Relaxed structures from a DFT study of the Si vacancy at the threading edge (a-type) dislocation in SiC (P63mc)

They can include metastable forms and reference structures, such as a clean host or a free molecule. Learned potentials proposed many of the starting structures, and made any amorphous part.

The defect in the perfect supercell (C240Si239, charge +2), relaxed in r2SCAN:
479
Lattice="15.3883 -15.992 0 15.3883 15.992 0 0 0 10.0766" pbc="T T T"
Si 13.841 -13.321 0.003
Si 12.308 -10.66 0
Si 15.398 -10.666 0.001
Si 18.456 -10.666 0.001
Si 7.692 -7.992 -0.001
Si 10.771 -7.995 0
Si 13.853 -8.001 0
Si 16.927 -7.997 0.001
Si 20.001 -8.001 0
Si 6.153 -5.323 -0.001
Si 9.232 -5.329 0
Si 12.312 -5.333 0
Si 15.389 -5.333 0.001
Si 18.466 -5.333 0.001
Si 21.542 -5.334 0
Si 24.622 -5.329 0
Si 4.617 -2.653 0.001
Si 7.694 -2.664 0.001
Si 10.771 -2.667 0
Si 13.849 -2.667 0
Si 16.927 -2.667 0
Si 20.005 -2.667 0
Si 23.083 -2.667 0
Si 26.161 -2.664 0.001
Si 6.146 -0.005 0.001
Si 9.227 -0.001 0
Si 12.308 -0.001 0
Si 15.387 -0.002 0
Si 18.467 -0.002 0
Si 21.547 -0.001 0
Si 24.627 -0.001 0
Si 27.708 -0.005 0.001
Si 30.764 -0.004 0.05
Si 4.625 2.671 0.003
Si 7.696 2.668 0
Si 10.772 2.666 -0.001
Si 13.849 2.664 -0.001
Si 16.927 2.664 -0.001
Si 20.005 2.664 -0.001
Si 23.082 2.666 -0.001
Si 26.158 2.668 0
Si 6.158 5.331 0
Si 9.235 5.333 -0.001
Si 12.312 5.331 -0.001
Si 15.388 5.33 -0.001
Si 18.466 5.33 -0.001
Si 21.543 5.331 -0.001
Si 24.619 5.333 -0.001
Si 7.695 7.997 0
Si 10.774 8 -0.001
Si 13.85 7.997 -0.001
Si 20.004 7.997 -0.001
Si 12.313 10.669 -0.001
Si 15.39 10.661 -0.001
Si 18.465 10.661 -0.001
Si 13.849 13.34 0
Si 16.927 13.319 0.003
Si 16.926 -13.312 0.052
Si 3.093 -0.007 0.051
C 13.848 -13.325 1.885
C 16.927 -13.339 1.904
C 12.309 -10.662 1.887
C 15.391 -10.674 1.889
C 18.463 -10.674 1.889
C 7.691 -7.992 1.888
C 10.77 -7.995 1.888
C 13.85 -8.003 1.889
C 16.927 -8.005 1.89
C 20.004 -8.003 1.889
C 6.149 -5.324 1.888
C 9.229 -5.328 1.889
C 12.309 -5.334 1.889
C 15.388 -5.336 1.889
C 18.466 -5.336 1.889
C 21.545 -5.334 1.889
C 24.626 -5.328 1.889
C 4.606 -2.654 1.888
C 7.686 -2.661 1.889
C 10.767 -2.666 1.889
C 13.848 -2.668 1.889
C 16.927 -2.669 1.889
C 20.007 -2.668 1.889
C 23.087 -2.666 1.889
C 26.168 -2.661 1.889
C 0.012 0.009 1.903
C 3.066 0.009 1.903
C 6.142 0.005 1.888
C 9.225 0.002 1.888
C 12.306 -0.001 1.888
C 15.387 -0.002 1.889
C 18.467 -0.002 1.889
C 21.548 -0.001 1.888
C 24.629 0.002 1.888
C 27.712 0.005 1.888
C 4.618 2.667 1.885
C 7.694 2.667 1.887
C 10.771 2.666 1.888
C 13.849 2.665 1.888
C 16.927 2.664 1.888
C 20.006 2.665 1.888
C 23.084 2.666 1.888
C 26.161 2.667 1.887
C 6.157 5.33 1.887
C 9.235 5.333 1.887
C 12.311 5.332 1.888
C 15.389 5.331 1.888
C 18.466 5.331 1.888
C 21.543 5.332 1.888
C 24.62 5.333 1.887
C 7.696 7.996 1.888
C 10.775 8 1.888
C 13.851 7.998 1.887
C 16.927 7.997 1.887
C 20.003 7.998 1.887
C 12.317 10.668 1.888
C 15.39 10.664 1.886
C 18.464 10.664 1.886
C 13.86 13.338 1.888
C 16.927 13.328 1.884
Si 15.373 -14.205 2.519
Si 13.841 -11.543 2.518
Si 16.927 -11.543 2.524
Si 9.229 -8.881 2.519
Si 12.306 -8.881 2.52
Si 15.387 -8.885 2.521
Si 18.467 -8.885 2.521
Si 21.548 -8.881 2.52
Si 7.691 -6.217 2.52
Si 10.769 -6.217 2.52
Si 13.849 -6.221 2.52
Si 16.927 -6.221 2.521
Si 20.005 -6.221 2.52
Si 23.085 -6.217 2.52
Si 6.154 -3.552 2.52
Si 9.231 -3.553 2.521
Si 12.31 -3.555 2.52
Si 15.388 -3.556 2.521
Si 18.466 -3.556 2.521
Si 21.545 -3.555 2.52
Si 24.623 -3.553 2.521
Si 1.539 -0.904 2.518
Si 4.622 -0.89 2.524
Si 7.694 -0.887 2.521
Si 10.77 -0.889 2.52
Si 13.848 -0.89 2.52
Si 16.927 -0.891 2.52
Si 20.006 -0.89 2.52
Si 23.084 -0.889 2.52
Si 26.161 -0.887 2.52
Si 29.233 -0.889 2.523
Si 3.093 1.787 2.519
Si 6.164 1.782 2.518
Si 9.237 1.778 2.519
Si 12.312 1.776 2.519
Si 15.389 1.775 2.519
Si 18.466 1.775 2.519
Si 21.542 1.776 2.519
Si 24.618 1.779 2.519
Si 27.69 1.782 2.518
Si 4.625 4.449 2.518
Si 7.7 4.446 2.519
Si 10.775 4.443 2.519
Si 13.851 4.441 2.519
Si 16.927 4.44 2.519
Si 20.004 4.441 2.519
Si 23.079 4.443 2.519
Si 26.154 4.446 2.519
Si 9.237 7.111 2.519
Si 12.312 7.107 2.519
Si 15.389 7.105 2.519
Si 18.466 7.105 2.519
Si 21.542 7.107 2.519
Si 10.775 9.776 2.52
Si 13.85 9.77 2.519
Si 16.927 9.768 2.518
Si 20.004 9.77 2.519
Si 12.312 12.44 2.52
Si 15.388 12.431 2.518
Si 18.467 12.431 2.518
C 15.382 -14.21 4.404
C 13.847 -11.55 4.411
C 16.927 -11.569 4.43
C 9.229 -8.881 4.414
C 12.308 -8.885 4.414
C 15.389 -8.899 4.417
C 18.465 -8.899 4.417
C 21.546 -8.885 4.414
C 7.687 -6.213 4.415
C 10.767 -6.218 4.415
C 13.848 -6.226 4.416
C 16.927 -6.229 4.416
C 20.006 -6.226 4.416
C 23.087 -6.218 4.415
C 12.306 -3.556 4.415
C 15.387 -3.559 4.415
C 18.467 -3.559 4.415
C 21.548 -3.556 4.415
C 6.142 -3.543 4.416
C 9.224 -3.549 4.415
C 24.631 -3.549 4.415
C 1.539 -0.893 4.402
C 4.599 -0.877 4.429
C 7.679 -0.882 4.417
C 10.764 -0.888 4.415
C 13.846 -0.891 4.415
C 16.927 -0.892 4.415
C 20.008 -0.891 4.415
C 23.09 -0.888 4.415
C 26.175 -0.882 4.416
C 29.255 -0.877 4.429
C 3.083 1.782 4.403
C 6.155 1.781 4.41
C 9.231 1.778 4.413
C 12.309 1.776 4.414
C 15.388 1.775 4.414
C 18.466 1.775 4.414
C 21.545 1.776 4.414
C 24.623 1.778 4.413
C 27.699 1.781 4.41
C 4.619 4.442 4.411
C 7.696 4.444 4.413
C 10.773 4.443 4.413
C 13.85 4.442 4.413
C 16.927 4.441 4.414
C 20.005 4.442 4.414
C 23.081 4.443 4.413
C 26.158 4.444 4.413
C 9.237 7.111 4.414
C 12.313 7.109 4.413
C 15.389 7.108 4.413
C 18.465 7.108 4.413
C 21.542 7.109 4.413
C 10.779 9.779 4.415
C 13.853 9.775 4.413
C 16.927 9.774 4.412
C 20.002 9.775 4.413
C 12.324 12.449 4.416
C 15.391 12.439 4.41
C 18.463 12.439 4.41
Si 13.834 -13.316 5.028
Si 16.927 -13.35 4.991
Si 12.302 -10.657 5.036
Si 15.383 -10.669 5.041
Si 18.471 -10.669 5.041
Si 7.689 -7.992 5.038
Si 10.766 -7.993 5.038
Si 13.848 -8.001 5.039
Si 16.927 -8.002 5.04
Si 20.007 -8.001 5.039
Si 6.149 -5.327 5.038
Si 9.228 -5.328 5.039
Si 12.308 -5.333 5.039
Si 15.388 -5.335 5.039
Si 18.467 -5.335 5.039
Si 21.546 -5.333 5.039
Si 24.626 -5.328 5.039
Si 4.606 -2.663 5.04
Si 7.688 -2.661 5.039
Si 10.768 -2.665 5.039
Si 13.848 -2.668 5.039
Si 16.927 -2.668 5.039
Si 20.006 -2.668 5.039
Si 23.086 -2.665 5.039
Si 26.166 -2.661 5.039
Si 0.021 0.014 4.99
Si 3.057 0.014 4.991
Si 6.15 0.01 5.04
Si 9.229 0.003 5.038
Si 12.308 -0.001 5.038
Si 15.387 -0.002 5.038
Si 18.467 -0.002 5.038
Si 21.546 -0.001 5.038
Si 24.626 0.003 5.038
Si 27.704 0.01 5.04
Si 4.632 2.676 5.028
Si 7.702 2.671 5.036
Si 10.775 2.667 5.037
Si 13.85 2.664 5.038
Si 16.927 2.663 5.038
Si 20.004 2.664 5.038
Si 23.079 2.667 5.037
Si 26.152 2.671 5.036
Si 6.164 5.335 5.036
Si 9.239 5.335 5.037
Si 12.314 5.331 5.037
Si 15.389 5.328 5.037
Si 18.465 5.328 5.037
Si 21.541 5.331 5.037
Si 24.615 5.335 5.037
Si 7.7 7.999 5.038
Si 10.777 8 5.038
Si 13.851 7.994 5.037
Si 16.927 7.992 5.037
Si 20.003 7.994 5.037
Si 12.317 10.665 5.038
Si 15.389 10.655 5.035
Si 18.465 10.655 5.035
Si 13.86 13.329 5.04
Si 16.927 13.311 5.027
C 16.927 -13.58 6.95
C 13.842 -13.322 6.916
C 12.311 -10.664 6.925
C 15.41 -10.718 6.929
C 18.445 -10.718 6.929
C 7.689 -7.988 6.927
C 10.77 -7.996 6.926
C 13.857 -8.018 6.928
C 16.927 -8.017 6.929
C 19.997 -8.018 6.928
C 6.14 -5.31 6.927
C 9.226 -5.325 6.927
C 12.31 -5.338 6.928
C 15.389 -5.341 6.928
C 18.466 -5.341 6.928
C 21.544 -5.338 6.928
C 24.628 -5.326 6.927
C 7.676 -2.654 6.928
C 10.764 -2.665 6.928
C 13.846 -2.67 6.928
C 16.927 -2.671 6.928
C 20.008 -2.67 6.928
C 23.09 -2.665 6.928
C 26.179 -2.654 6.928
C 4.577 -2.616 6.929
C 6.094 0.011 6.929
C 9.209 0.002 6.928
C 12.301 -0.001 6.927
C 15.386 -0.003 6.927
C 18.468 -0.003 6.927
C 21.553 -0.001 6.927
C 24.645 0.002 6.928
C 27.76 0.012 6.929
C 0.221 0.129 6.949
C 2.857 0.129 6.949
C 4.623 2.67 6.916
C 7.69 2.667 6.925
C 10.769 2.665 6.926
C 13.848 2.664 6.926
C 16.927 2.664 6.926
C 20.006 2.664 6.926
C 23.085 2.665 6.926
C 26.164 2.667 6.925
C 6.154 5.328 6.925
C 9.233 5.333 6.926
C 12.311 5.332 6.926
C 15.388 5.332 6.926
C 18.466 5.331 6.926
C 21.544 5.332 6.926
C 24.621 5.333 6.926
C 7.696 7.996 6.926
C 10.777 8.004 6.927
C 13.851 8 6.926
C 16.927 7.999 6.926
C 20.003 8 6.926
C 12.325 10.682 6.927
C 15.391 10.667 6.924
C 18.463 10.667 6.924
C 16.927 13.322 6.915
C 13.889 13.377 6.929
C 1.539 0.89 7.078
Si 15.39 -12.509 7.545
Si 18.464 -12.509 7.546
Si 3.017 -1.737 7.545
Si 4.553 0.924 7.545
Si 29.3 0.924 7.545
Si 15.449 14.255 7.545
Si 12.3 -12.432 7.556
Si 10.768 -9.77 7.557
Si 13.856 -9.796 7.558
Si 16.927 -9.793 7.557
Si 19.998 -9.796 7.558
Si 9.229 -7.104 7.558
Si 12.312 -7.116 7.558
Si 15.39 -7.116 7.559
Si 18.464 -7.116 7.559
Si 21.542 -7.116 7.558
Si 4.599 -4.423 7.557
Si 7.687 -4.435 7.558
Si 10.77 -4.444 7.558
Si 13.849 -4.446 7.559
Si 16.927 -4.447 7.559
Si 20.005 -4.446 7.559
Si 23.084 -4.444 7.558
Si 26.167 -4.435 7.558
Si 6.138 -1.765 7.556
Si 9.225 -1.775 7.558
Si 12.307 -1.778 7.558
Si 15.387 -1.78 7.558
Si 18.467 -1.78 7.558
Si 21.547 -1.778 7.558
Si 24.629 -1.775 7.558
Si 27.716 -1.765 7.556
Si 7.671 0.895 7.557
Si 10.763 0.889 7.558
Si 13.846 0.887 7.558
Si 16.927 0.886 7.558
Si 20.008 0.887 7.558
Si 23.091 0.889 7.558
Si 26.183 0.895 7.557
Si 6.165 3.56 7.556
Si 9.237 3.556 7.557
Si 12.312 3.554 7.557
Si 15.388 3.552 7.557
Si 18.466 3.552 7.557
Si 21.543 3.554 7.557
Si 24.617 3.556 7.557
Si 7.698 6.222 7.557
Si 10.776 6.224 7.557
Si 13.851 6.219 7.557
Si 16.927 6.218 7.557
Si 20.004 6.219 7.557
Si 23.078 6.224 7.557
Si 9.237 8.888 7.558
Si 12.318 8.893 7.557
Si 15.389 8.883 7.556
Si 18.466 8.883 7.556
Si 21.536 8.893 7.557
Si 16.927 11.541 7.555
Si 13.867 11.57 7.557
C 15.405 -12.486 9.443
C 18.448 -12.487 9.443
C 12.316 -12.441 9.45
C 3.044 -1.736 9.442
C 4.566 0.899 9.442
C 29.288 0.899 9.442
C 6.149 3.551 9.45
C 16.927 11.559 9.449
C 15.422 14.257 9.442
C 10.774 -9.774 9.451
C 13.859 -9.794 9.452
C 16.927 -9.787 9.451
C 19.995 -9.794 9.452
C 9.232 -7.106 9.452
C 12.314 -7.116 9.453
C 15.39 -7.116 9.453
C 18.464 -7.116 9.453
C 21.54 -7.116 9.453
C 4.604 -4.422 9.451
C 7.689 -4.436 9.452
C 10.771 -4.444 9.453
C 13.849 -4.447 9.453
C 16.927 -4.448 9.453
C 20.005 -4.447 9.453
C 23.084 -4.444 9.453
C 26.165 -4.436 9.452
C 6.144 -1.769 9.451
C 9.226 -1.776 9.453
C 12.307 -1.779 9.453
C 15.387 -1.78 9.453
C 18.467 -1.78 9.453
C 21.547 -1.779 9.453
C 24.628 -1.776 9.453
C 27.711 -1.769 9.451
C 7.672 0.891 9.452
C 10.761 0.888 9.452
C 13.845 0.887 9.453
C 16.927 0.887 9.453
C 20.009 0.887 9.453
C 23.093 0.888 9.452
C 26.183 0.891 9.452
C 9.229 3.554 9.451
C 12.308 3.554 9.452
C 15.387 3.554 9.452
C 18.467 3.554 9.452
C 21.546 3.554 9.452
C 24.625 3.554 9.451
C 7.692 6.218 9.451
C 10.772 6.223 9.452
C 13.85 6.222 9.452
C 16.927 6.222 9.451
C 20.005 6.222 9.452
C 23.082 6.223 9.452
C 9.234 8.886 9.452
C 12.316 8.895 9.452
C 15.389 8.891 9.451
C 18.465 8.891 9.451
C 21.539 8.894 9.452
C 13.863 11.571 9.451
Si 16.927 7.995 10.075

The defect in the perfect supercell (C240Si239, charge +2), relaxed in r2SCAN:
479
Lattice="15.3883 -15.992 0 15.3883 15.992 0 0 0 10.0766" pbc="T T T"
Si 6.157 -5.341 0.007
Si 9.231 -5.333 0.002
Si 24.618 -5.333 0.002
Si 4.624 -2.686 0.018
Si 7.692 -2.671 0.007
Si 10.767 -2.667 0.002
Si 13.845 -2.663 -0.001
Si 20.004 -2.663 -0.001
Si 23.082 -2.667 0.002
Si 26.157 -2.671 0.007
Si 6.154 -0.011 0.013
Si 9.226 -0.004 0.004
Si 12.303 -0.002 0.001
Si 15.384 -0.001 0
Si 18.465 -0.001 0
Si 21.546 -0.002 0.001
Si 24.623 -0.004 0.004
Si 27.695 -0.011 0.012
Si 7.687 2.661 0.001
Si 10.764 2.661 0.001
Si 13.843 2.661 0.002
Si 16.924 2.661 0.002
Si 20.006 2.661 0.002
Si 23.086 2.661 0.001
Si 26.162 2.661 0.001
Si 9.227 5.328 0
Si 12.304 5.325 0.002
Si 15.384 5.323 0.003
Si 18.465 5.323 0.003
Si 21.545 5.325 0.002
Si 24.622 5.328 -0.001
Si 10.766 7.991 0.002
Si 13.844 7.985 0.004
Si 16.924 7.983 0.005
Si 20.005 7.986 0.004
Si 23.083 7.991 0.002
Si 15.383 10.644 0.009
Si 18.466 10.644 0.009
Si 12.304 10.651 0.007
Si 13.837 13.306 0.018
Si 16.924 13.297 0.022
C 16.924 -13.362 1.818
C 13.862 -13.329 1.885
C 12.313 -10.663 1.882
C 15.388 -10.668 1.865
C 18.461 -10.668 1.865
C 10.77 -7.997 1.886
C 13.848 -7.997 1.879
C 16.924 -7.994 1.875
C 20.001 -7.997 1.879
C 6.151 -5.333 1.895
C 9.228 -5.332 1.891
C 12.306 -5.331 1.886
C 15.385 -5.329 1.883
C 18.464 -5.329 1.883
C 21.543 -5.331 1.886
C 24.621 -5.332 1.891
C 4.608 -2.667 1.906
C 7.684 -2.667 1.896
C 10.763 -2.666 1.891
C 13.843 -2.665 1.888
C 16.924 -2.664 1.887
C 20.006 -2.665 1.888
C 23.086 -2.666 1.891
C 26.165 -2.667 1.896
C 0.017 -0.002 1.871
C 3.055 -0.002 1.871
C 6.136 -0.004 1.901
C 9.218 -0.002 1.893
C 12.3 -0.001 1.89
C 15.383 -0.001 1.889
C 18.466 -0.001 1.889
C 21.549 -0.001 1.89
C 24.631 -0.002 1.893
C 27.713 -0.004 1.901
C 4.598 2.663 1.886
C 7.68 2.663 1.888
C 10.761 2.663 1.89
C 13.842 2.662 1.89
C 16.924 2.662 1.89
C 20.007 2.662 1.89
C 23.089 2.663 1.89
C 26.169 2.663 1.888
C 6.147 5.329 1.882
C 9.225 5.328 1.888
C 12.304 5.326 1.89
C 15.384 5.325 1.891
C 18.465 5.325 1.891
C 21.545 5.326 1.89
C 24.624 5.328 1.888
C 7.69 7.995 1.886
C 10.768 7.993 1.891
C 13.845 7.989 1.893
C 16.924 7.988 1.893
C 20.004 7.989 1.893
C 23.081 7.993 1.891
C 12.31 10.659 1.895
C 15.386 10.652 1.896
C 18.463 10.652 1.896
C 13.853 13.325 1.906
C 16.924 13.312 1.901
Si 15.394 -14.225 2.497
Si 16.924 -11.557 2.461
Si 13.846 -11.546 2.507
Si 9.231 -8.886 2.519
Si 12.308 -8.881 2.514
Si 15.386 -8.875 2.501
Si 18.462 -8.875 2.501
Si 21.541 -8.881 2.514
Si 7.692 -6.223 2.523
Si 10.768 -6.218 2.519
Si 13.846 -6.213 2.514
Si 16.924 -6.21 2.511
Si 20.003 -6.213 2.514
Si 23.081 -6.218 2.519
Si 6.153 -3.56 2.53
Si 9.228 -3.555 2.524
Si 12.306 -3.552 2.52
Si 21.543 -3.552 2.52
Si 24.621 -3.555 2.524
Si 15.384 -3.548 2.517
Si 18.464 -3.548 2.517
Si 1.536 -0.908 2.513
Si 4.599 -0.891 2.531
Si 7.685 -0.892 2.529
Si 10.764 -0.889 2.523
Si 13.844 -0.887 2.52
Si 16.924 -0.886 2.52
Si 20.006 -0.887 2.52
Si 23.085 -0.889 2.523
Si 26.164 -0.892 2.529
Si 29.25 -0.891 2.531
Si 3.067 1.767 2.497
Si 6.15 1.774 2.519
Si 9.226 1.775 2.522
Si 12.304 1.775 2.521
Si 15.384 1.775 2.521
Si 18.465 1.775 2.521
Si 21.545 1.775 2.521
Si 24.623 1.775 2.521
Si 27.699 1.774 2.518
Si 4.615 4.445 2.507
Si 7.69 4.442 2.517
Si 10.766 4.439 2.521
Si 13.845 4.437 2.522
Si 16.924 4.437 2.522
Si 20.004 4.437 2.522
Si 23.083 4.439 2.52
Si 26.159 4.442 2.517
Si 9.23 7.106 2.519
Si 12.306 7.101 2.522
Si 15.385 7.098 2.524
Si 18.465 7.098 2.524
Si 21.543 7.101 2.522
Si 10.769 9.769 2.523
Si 13.845 9.762 2.525
Si 16.924 9.759 2.526
Si 20.004 9.762 2.525
Si 12.308 12.432 2.53
Si 15.384 12.42 2.53
Si 18.465 12.42 2.53
C 15.408 -14.212 4.437
C 13.854 -11.549 4.403
C 16.925 -11.531 4.381
C 9.232 -8.885 4.414
C 12.31 -8.884 4.409
C 15.386 -8.875 4.396
C 18.463 -8.875 4.396
C 21.539 -8.884 4.409
C 7.688 -6.219 4.418
C 10.766 -6.218 4.414
C 13.845 -6.215 4.409
C 16.924 -6.212 4.406
C 20.004 -6.215 4.409
C 23.083 -6.218 4.414
C 6.141 -3.55 4.424
C 9.221 -3.552 4.419
C 12.302 -3.551 4.414
C 21.547 -3.551 4.414
C 24.628 -3.552 4.419
C 15.384 -3.55 4.412
C 18.465 -3.55 4.412
C 1.536 -0.909 4.407
C 4.569 -0.872 4.449
C 7.667 -0.885 4.425
C 10.755 -0.887 4.418
C 13.84 -0.887 4.415
C 16.924 -0.886 4.414
C 20.009 -0.887 4.415
C 23.094 -0.887 4.418
C 26.182 -0.885 4.425
C 29.28 -0.872 4.449
C 3.053 1.78 4.437
C 6.136 1.778 4.414
C 9.217 1.776 4.417
C 12.3 1.776 4.416
C 15.383 1.776 4.415
C 18.466 1.776 4.415
C 21.549 1.776 4.416
C 24.632 1.777 4.417
C 27.713 1.778 4.413
C 4.607 4.443 4.403
C 7.685 4.441 4.412
C 10.763 4.44 4.415
C 13.843 4.439 4.416
C 16.924 4.439 4.417
C 20.006 4.439 4.416
C 23.086 4.44 4.415
C 26.164 4.441 4.412
C 9.229 7.107 4.414
C 12.306 7.103 4.417
C 15.385 7.102 4.418
C 18.464 7.102 4.418
C 21.543 7.103 4.417
C 10.773 9.773 4.418
C 13.847 9.766 4.42
C 16.924 9.764 4.421
C 20.002 9.766 4.42
C 12.32 12.442 4.424
C 15.388 12.426 4.423
C 18.461 12.426 4.423
Si 13.849 -13.322 5.023
Si 16.924 -13.278 4.962
Si 12.306 -10.657 5.029
Si 15.377 -10.638 5.005
Si 18.472 -10.638 5.005
Si 10.767 -7.994 5.035
Si 13.843 -7.986 5.027
Si 16.924 -7.981 5.022
Si 20.006 -7.986 5.027
Si 6.148 -5.334 5.043
Si 9.226 -5.33 5.04
Si 12.304 -5.326 5.036
Si 15.384 -5.322 5.032
Si 18.465 -5.322 5.032
Si 21.545 -5.326 5.036
Si 24.623 -5.33 5.04
Si 4.601 -2.669 5.044
Si 7.683 -2.665 5.046
Si 10.762 -2.664 5.041
Si 13.843 -2.662 5.037
Si 16.924 -2.661 5.036
Si 20.006 -2.662 5.037
Si 23.087 -2.664 5.041
Si 26.166 -2.665 5.045
Si 6.129 0.003 5.048
Si 9.216 0 5.042
Si 12.3 0 5.04
Si 15.383 0.001 5.039
Si 18.466 0.001 5.039
Si 21.549 0 5.04
Si 24.633 0 5.042
Si 27.72 0.003 5.048
Si 4.612 2.67 5.023
Si 7.684 2.667 5.036
Si 10.763 2.664 5.039
Si 13.843 2.662 5.04
Si 16.924 2.662 5.04
Si 20.006 2.662 5.04
Si 23.086 2.664 5.039
Si 26.165 2.667 5.035
Si 6.154 5.335 5.029
Si 9.23 5.33 5.037
Si 12.306 5.326 5.04
Si 15.385 5.323 5.041
Si 18.464 5.323 5.041
Si 21.543 5.326 5.04
Si 24.619 5.33 5.037
Si 7.694 7.998 5.035
Si 10.771 7.994 5.04
Si 13.846 7.986 5.042
Si 16.924 7.983 5.043
Si 20.003 7.986 5.042
Si 23.078 7.994 5.04
Si 15.385 10.644 5.044
Si 18.464 10.644 5.044
Si 12.312 10.658 5.043
Si 13.859 13.323 5.044
Si 16.924 13.299 5.037
Si 0.06 -0.002 5.073
Si 3.013 -0.002 5.073
C 13.906 -13.339 6.91
C 12.321 -10.666 6.919
C 15.4 -10.639 6.896
C 18.449 -10.639 6.896
C 10.772 -7.998 6.924
C 13.85 -7.991 6.917
C 16.924 -7.981 6.912
C 19.999 -7.991 6.917
C 23.077 -7.998 6.924
C 6.147 -5.328 6.932
C 9.226 -5.33 6.929
C 12.305 -5.328 6.925
C 15.384 -5.324 6.921
C 18.465 -5.324 6.921
C 21.544 -5.328 6.925
C 24.623 -5.33 6.929
C 4.595 -2.653 6.934
C 7.675 -2.661 6.934
C 10.759 -2.663 6.929
C 13.842 -2.663 6.926
C 16.924 -2.662 6.925
C 20.007 -2.663 6.926
C 23.09 -2.663 6.929
C 26.174 -2.661 6.934
C 6.081 0.005 6.938
C 9.2 0.001 6.931
C 12.294 0 6.929
C 15.382 0 6.927
C 18.467 0 6.927
C 21.555 0 6.929
C 24.649 0.001 6.931
C 27.768 0.005 6.938
C 4.554 2.653 6.91
C 7.662 2.661 6.926
C 10.754 2.662 6.928
C 13.84 2.662 6.928
C 16.924 2.662 6.928
C 20.009 2.662 6.928
C 23.095 2.662 6.928
C 26.187 2.661 6.926
C 6.139 5.326 6.919
C 9.222 5.327 6.926
C 12.302 5.325 6.928
C 15.383 5.325 6.93
C 18.466 5.325 6.93
C 21.547 5.325 6.928
C 24.627 5.327 6.926
C 10.768 7.994 6.928
C 13.845 7.989 6.931
C 16.924 7.987 6.932
C 20.004 7.989 6.931
C 23.081 7.995 6.928
C 15.385 10.649 6.934
C 18.464 10.649 6.934
C 12.314 10.664 6.932
C 13.865 13.339 6.934
C 16.924 13.3 6.932
C 0.223 0.062 7.032
C 2.849 0.062 7.032
Si 15.371 -12.374 7.531
Si 18.479 -12.374 7.531
Si 13.839 -9.758 7.549
Si 20.01 -9.758 7.549
Si 16.924 -9.737 7.542
Si 15.384 -7.093 7.55
Si 18.465 -7.093 7.55
Si 12.323 -12.434 7.559
Si 10.77 -9.773 7.555
Si 9.229 -7.108 7.559
Si 12.305 -7.102 7.554
Si 21.544 -7.102 7.554
Si 4.607 -4.453 7.569
Si 7.687 -4.443 7.564
Si 10.765 -4.44 7.559
Si 13.843 -4.436 7.556
Si 16.924 -4.435 7.554
Si 20.006 -4.436 7.556
Si 23.084 -4.44 7.559
Si 26.162 -4.443 7.564
Si 3.049 -1.833 7.595
Si 6.139 -1.777 7.57
Si 9.22 -1.777 7.563
Si 12.302 -1.776 7.559
Si 15.383 -1.775 7.558
Si 18.466 -1.775 7.558
Si 21.547 -1.776 7.559
Si 24.629 -1.777 7.563
Si 27.71 -1.777 7.57
Si 4.539 0.891 7.596
Si 7.658 0.887 7.565
Si 10.754 0.887 7.561
Si 13.84 0.886 7.559
Si 16.924 0.886 7.559
Si 20.009 0.886 7.559
Si 23.095 0.887 7.561
Si 26.191 0.887 7.565
Si 29.31 0.891 7.595
Si 12.301 3.549 7.56
Si 15.383 3.547 7.56
Si 18.466 3.547 7.56
Si 21.548 3.549 7.56
Si 6.138 3.558 7.56
Si 9.219 3.552 7.559
Si 24.63 3.552 7.559
Si 7.691 6.219 7.555
Si 10.767 6.215 7.559
Si 13.844 6.21 7.561
Si 16.924 6.208 7.562
Si 20.005 6.21 7.561
Si 23.082 6.216 7.559
Si 9.232 8.884 7.559
Si 12.309 8.879 7.562
Si 15.384 8.867 7.564
Si 18.465 8.867 7.564
Si 21.54 8.879 7.562
Si 13.853 11.539 7.569
Si 16.924 11.513 7.567
Si 15.411 14.159 7.595
C 1.536 0.429 7.705
C 1.536 0.77 9.211
C 15.404 -12.455 9.404
C 18.445 -12.455 9.405
C 12.324 -12.443 9.449
C 10.777 -9.776 9.449
C 13.855 -9.778 9.439
C 16.924 -9.767 9.432
C 19.994 -9.778 9.439
C 12.31 -7.109 9.448
C 15.386 -7.104 9.443
C 18.463 -7.104 9.443
C 21.539 -7.109 9.448
C 13.845 -4.441 9.45
C 16.924 -4.44 9.448
C 20.004 -4.441 9.45
C 6.136 3.549 9.449
C 7.684 6.216 9.449
C 9.232 -7.11 9.453
C 4.613 -4.452 9.462
C 7.689 -4.445 9.458
C 10.767 -4.444 9.453
C 23.082 -4.444 9.453
C 26.16 -4.445 9.458
C 3.076 -1.808 9.467
C 6.145 -1.782 9.463
C 9.223 -1.779 9.457
C 12.303 -1.778 9.454
C 15.384 -1.778 9.452
C 18.465 -1.778 9.452
C 21.546 -1.778 9.454
C 24.626 -1.779 9.457
C 27.704 -1.782 9.463
C 4.607 0.883 9.468
C 7.677 0.884 9.458
C 10.758 0.885 9.455
C 13.841 0.885 9.454
C 16.924 0.885 9.453
C 20.008 0.885 9.454
C 23.09 0.885 9.455
C 26.172 0.884 9.458
C 29.242 0.883 9.468
C 9.218 3.55 9.453
C 12.3 3.549 9.454
C 15.383 3.548 9.454
C 18.466 3.548 9.454
C 21.549 3.549 9.454
C 24.631 3.55 9.453
C 10.764 6.214 9.454
C 13.844 6.212 9.455
C 16.924 6.211 9.456
C 20.005 6.212 9.455
C 23.085 6.214 9.453
C 9.229 8.882 9.453
C 12.307 8.879 9.457
C 15.385 8.874 9.458
C 18.464 8.874 9.458
C 21.542 8.879 9.457
C 13.847 11.54 9.462
C 16.924 11.535 9.46
C 15.384 14.184 9.467
Si 16.924 -13.372 9.977
Si 13.848 -13.335 10.071
Si 12.311 -10.659 10.072
Si 15.394 -10.651 10.055
Si 18.454 -10.651 10.055
Si 10.771 -7.996 10.074
Si 13.848 -7.989 10.068
Si 16.924 -7.981 10.065
Si 20 -7.99 10.068
Si 23.078 -7.996 10.074
Si 12.308 -5.328 10.075
Si 15.385 -5.323 10.071
Si 18.464 -5.323 10.071
Si 21.541 -5.329 10.074
Si 16.924 -2.662 10.075
Si 3.091 -0.032 10.054
Si 4.613 2.657 10.072
Si 6.15 5.332 10.072
Si 15.37 15.961 10.054
